Relaxed point defects in Ti8N7 (Fm-3m)

Each is one defect in a periodic cell, named by the atoms that it adds and removes. Nearby atoms may have rearranged, and its site needn't be the most stable one. Unless it was free, the lattice is the bulk crystal's, which may come from another functional.

Cu in place of one Ti atom (CuN42Ti47), relaxed in r2SCAN:
90
Lattice="8.4523 -4.2262 4.2262 8.4523 4.2262 -4.2262 -4.2262 4.2262 8.4523" pbc="T T T"
Ti 10.599 2.152 -2.152
N 4.237 2.112 -2.112
Ti 6.328 2.107 -2.107
N 8.458 2.113 -2.113
N 6.35 4.224 -2.111
Ti 8.473 4.228 -2.031
Cu 1.434 -0.005 0.005
N 4.302 0 0
Ti 6.361 0.003 -0.003
Ti 10.623 -0.001 0.001
N 12.691 0.001 -0.001
Ti 14.757 -0.003 0.003
Ti 4.209 2.023 0
N 6.344 2.116 0
N 10.57 2.116 -0.005
Ti 12.681 2.06 0.001
Ti 8.468 2.164 0.002
Ti 6.396 4.222 0.005
N 8.452 4.229 0.019
Ti 4.21 -0.002 2.023
N 4.234 -2.112 2.112
Ti 6.325 -2.106 2.106
N 8.459 -2.113 2.113
N 6.346 -0.004 2.112
N 10.572 -0.005 2.115
Ti 12.68 0.004 2.059
N 0.007 2.111 2.113
Ti 2.135 2.073 2.071
N 4.229 2.108 2.109
Ti 6.326 2.097 2.104
N 8.457 2.117 2.115
Ti 10.583 2.12 2.122
N 12.691 2.111 2.11
N 2.12 4.219 2.109
N 6.338 4.229 2.117
Ti 8.446 4.227 2.065
N 4.233 6.34 2.115
Ti 10.602 -2.151 2.151
N 2.134 0 2.166
Ti 8.47 -0.001 2.158
Ti 4.228 4.228 2.161
Ti 6.362 6.381 2.153
N 6.351 -2.115 4.22
N 10.587 -2.063 4.224
Ti 8.477 -2.037 4.225
Ti 6.4 0.004 4.222
N 8.459 0.014 4.224
Ti 10.516 0.044 4.223
N -2.106 2.117 4.233
Ti 0.002 2.065 4.224
N 2.112 2.109 4.223
N 6.339 2.098 4.219
Ti 8.459 2.062 4.227
N 10.574 2.129 4.229
Ti 4.22 2.161 4.225
Ti 12.692 2.164 4.229
Ti 2.17 4.222 4.23
N 4.226 4.207 4.223
Ti 6.279 4.179 4.224
Ti 10.626 4.23 4.222
N 2.123 6.337 4.228
Ti 4.247 6.257 4.224
N 6.36 6.287 4.226
Ti 2.053 0.002 4.273
Ti 6.34 -2.111 6.333
N 6.348 -0.003 6.323
Ti 8.466 -0.003 6.289
N 0.003 2.117 6.345
N 4.231 2.111 6.335
Ti 6.357 2.104 6.333
N 8.464 2.117 6.341
Ti 10.566 2.12 6.337
N 2.118 4.226 6.336
Ti 4.242 4.224 6.288
N 6.344 4.231 6.336
N 10.577 4.233 6.341
N 2.113 0.007 6.355
Ti 4.233 -0.001 6.39
Ti 2.1 2.122 6.356
Ti -0.017 4.227 6.429
Ti 8.455 4.225 6.392
N 4.233 0.003 8.439
Ti 6.29 0.003 8.408
Ti 8.454 2.167 8.448
N 2.12 2.115 8.457
Ti 4.244 2.068 8.454
N 6.346 2.111 8.458
Ti -0.017 2.203 8.454
Ti 4.251 0.002 10.489
N 6.361 0.002 10.515

Cu in place of one N atom (CuN41Ti48), relaxed in r2SCAN:
90
Lattice="8.4523 -4.2262 4.2262 8.4523 4.2262 -4.2262 -4.2262 4.2262 8.4523" pbc="T T T"
Ti 10.568 2.116 -2.105
Ti 8.447 4.04 -2.058
N 6.325 4.21 -2.104
Ti 2.142 0.005 0.011
N 4.221 -0.003 0.006
N 12.684 0.006 -0.003
Ti 14.762 0.011 0.005
Ti 4.235 2.06 -0.014
N 6.339 2.106 0.001
Ti 8.45 2.136 0.029
N 10.563 2.109 0.001
Ti 12.669 2.064 -0.012
Ti 6.399 4.227 -0.001
N 8.449 4.199 0.028
N 6.325 6.33 0.016
Ti 6.337 -2.105 2.116
N 2.124 -0.014 2.124
Ti 4.236 -0.012 2.064
N 6.341 0.001 2.109
Ti 8.455 0.029 2.136
N 10.566 0.001 2.106
Ti 12.67 -0.014 2.06
Cu 0 2.113 2.113
Ti 2.273 2.111 2.115
N 4.268 2.114 2.112
Ti 6.33 2.11 2.116
N 8.452 2.113 2.113
Ti 10.575 2.116 2.11
N 12.637 2.112 2.114
N 6.339 4.225 2.12
Ti 8.45 4.197 2.091
N 10.563 4.225 2.117
N 4.226 6.345 2.119
Ti 6.329 6.341 2.12
Ti 4.235 4.24 2.166
Ti 8.458 -2.058 4.04
N 6.329 -2.102 4.212
N 10.58 -2.104 4.21
Ti 2.048 0.002 4.224
Ti 6.405 -0.002 4.229
N 8.456 0.028 4.199
Ti 10.505 -0.001 4.227
N 2.124 2.102 4.24
N 6.341 2.117 4.225
Ti 8.455 2.091 4.197
N 10.566 2.12 4.225
Ti 4.236 2.162 4.239
Ti 12.67 2.166 4.24
Ti 2.142 4.215 4.221
N 4.221 4.22 4.229
Ti 6.29 4.23 4.234
Ti 10.615 4.234 4.23
N 2.113 6.339 4.226
Ti 4.221 6.278 4.222
N 6.337 6.338 4.235
Ti -0.006 2.058 4.412
Ti 6.179 -2.111 6.337
N 6.329 0.014 6.329
N 10.58 0.016 6.33
Ti 8.458 0.186 6.284
Ti 2.116 2.105 6.336
N 4.226 2.115 6.342
Ti 6.337 2.11 6.331
Ti 10.575 2.12 6.341
N 8.454 2.178 6.321
N -2.113 4.226 6.339
N 2.11 4.217 6.34
Ti 4.222 4.222 6.29
N 6.339 4.226 6.339
N 10.568 4.235 6.338
N 0 6.334 6.334
Ti 2.103 6.333 6.338
N 8.452 6.337 6.337
Ti 4.216 0.012 6.389
N -0.002 2.095 6.404
Ti -0.005 4.23 6.401
Ti 8.457 4.231 6.388
N 4.225 6.274 6.357
N 4.231 0.003 8.447
Ti 6.31 -0.005 8.441
Ti 4.231 2.064 8.448
N 6.342 2.114 8.443
Ti 2.063 4.218 8.448
Ti 6.389 4.222 8.444
N 2.113 2.113 8.452
Ti -0.004 2.162 8.457
Ti 8.457 2.175 8.456
Ti 4.231 -0.004 10.504
N 4.228 2.131 10.5
Ti 6.349 2.112 10.559
